Relaxed surfaces of NiPdSn4 (P4/mmm)

Miller indices refer to the conventional cell with roughly a = 4.5 Å, c = 6.3 Å. A slab's termination, or an adsorbate's site, needn't be the most stable one. Unless it was free, the lattice is the bulk crystal's, which may come from another functional.

A (101) slab (4 Ni, 4 Pd and 16 Sn atoms), relaxed in r2SCAN:
24
Lattice="4.4797 0 0 0 7.8098 0 0 0 27.1865" pbc="T T F"
Sn 2.24 4.017 7.206
Sn 0 7.73 7.179
Pd 2.24 1.337 8.148
Ni 0 5.24 8.252
Sn 2.24 6.506 8.936
Sn 0 2.696 8.971
Sn 2.24 1.421 10.876
Sn 0 5.197 10.853
Ni 0 2.66 11.723
Pd 2.24 6.586 11.729
Sn 0 0.129 12.72
Sn 2.24 3.934 12.66
Sn 0 2.643 14.467
Sn 2.24 6.647 14.526
Ni 0 0.112 15.464
Pd 2.24 3.996 15.457
Sn 2.24 1.351 16.31
Sn 0 5.385 16.333
Sn 0 0.076 18.216
Sn 2.24 4.075 18.25
Ni 0 5.341 18.935
Pd 2.24 1.435 19.038
Sn 0 2.852 20.008
Sn 2.24 6.564 19.981

A (100) slab (8 Ni, 8 Pd and 32 Sn atoms), relaxed in r2SCAN:
48
Lattice="4.4797 0 0 0 12.7946 0 0 0 32.1989" pbc="T T F"
Sn 2.24 4.92 7.231
Sn 2.24 7.875 7.231
Ni 0 6.397 7.519
Sn 0 1.492 9.303
Sn 0 11.302 9.303
Pd 2.24 3.184 9.436
Pd 2.24 9.61 9.436
Sn 0 4.797 9.454
Sn 0 7.998 9.454
Sn 2.24 1.518 11.565
Sn 2.24 4.862 11.641
Ni 0 6.397 11.642
Sn 2.24 7.933 11.641
Sn 2.24 11.277 11.565
Ni 0 0 11.68
Sn 0 1.535 13.848
Pd 2.24 3.178 13.822
Pd 2.24 9.617 13.822
Sn 0 11.259 13.848
Sn 0 4.856 13.885
Sn 0 7.938 13.885
Ni 0 0 16.091
Sn 2.24 1.549 16.094
Sn 2.24 4.848 16.105
Ni 0 6.397 16.107
Sn 2.24 7.946 16.105
Sn 2.24 11.245 16.094
Sn 0 1.541 18.314
Sn 0 11.253 18.314
Pd 2.24 3.219 18.377
Sn 0 4.862 18.351
Sn 0 7.933 18.351
Pd 2.24 9.575 18.377
Ni 0 6.397 20.519
Ni 0 0 20.557
Sn 2.24 1.535 20.558
Sn 2.24 4.88 20.634
Sn 2.24 7.915 20.634
Sn 2.24 11.259 20.558
Sn 0 1.6 22.745
Sn 0 11.194 22.745
Pd 2.24 3.213 22.763
Pd 2.24 9.582 22.763
Sn 0 4.905 22.896
Sn 0 7.889 22.896
Ni 0 0 24.68
Sn 2.24 1.477 24.968
Sn 2.24 11.317 24.968

A (201) slab (5 Ni, 5 Pd and 20 Sn atoms), relaxed in r2SCAN with the first 10 atoms held:
30
Lattice="4.4797 0 0 0 13.5561 0 0 0 24.8502" pbc="T T F"
Pd 2.24 8.317 10.821
Sn 2.24 3.1 11.368
Sn 0 9.878 11.368
Ni 0 4.558 11.878
Sn 2.24 6.015 12.389
Sn 0 12.793 12.389
Pd 2.24 0.798 12.935
Sn 0 2.36 13.482
Sn 2.24 9.138 13.482
Ni 0 10.595 13.992
Sn 2.24 4.592 7.25
Ni 0 5.885 7.927
Sn 2.24 7.486 8.041
Sn 0 0.612 8.222
Pd 2.24 2.204 8.787
Sn 2.24 10.596 9.122
Sn 0 3.721 9.261
Ni 0 12.048 9.884
Sn 0 6.781 10.254
Sn 2.24 13.456 10.259
Sn 0 5.282 14.535
Sn 2.24 12.013 14.52
Pd 2.24 6.852 14.993
Sn 2.24 1.723 15.606
Sn 0 8.436 15.682
Ni 0 3.1 15.971
Sn 2.24 4.551 16.668
Sn 0 11.33 16.667
Pd 2.24 12.979 16.977
Sn 0 0.971 17.623

A (112) slab (5 Ni, 5 Pd and 20 Sn atoms), relaxed in r2SCAN:
30
Lattice="6.3353 0 0 0 9.0034 0 0 0 23.3606" pbc="T T F"
Sn 1.595 8.914 7.069
Sn 4.74 8.914 7.069
Sn 1.542 4.595 7.157
Sn 4.793 4.595 7.157
Pd 3.168 2.26 7.332
Ni 3.168 6.746 7.475
Sn 1.561 2.344 9.44
Sn 4.775 2.344 9.44
Sn 1.539 6.735 9.413
Sn 4.796 6.735 9.413
Pd 0 0.049 9.477
Ni 0 4.53 9.533
Sn 1.596 0.126 11.71
Sn 4.739 0.126 11.71
Ni 3.168 2.317 11.68
Sn 1.596 4.507 11.65
Sn 4.739 4.507 11.65
Pd 3.168 6.818 11.68
Ni 0 0.103 13.828
Sn 1.561 2.289 13.921
Sn 4.775 2.289 13.921
Pd 0 4.584 13.884
Sn 1.539 6.902 13.948
Sn 4.796 6.902 13.948
Ni 3.168 6.891 15.886
Pd 3.168 2.373 16.029
Sn 1.542 0.038 16.204
Sn 4.793 0.038 16.204
Sn 1.595 4.723 16.291
Sn 4.74 4.723 16.291
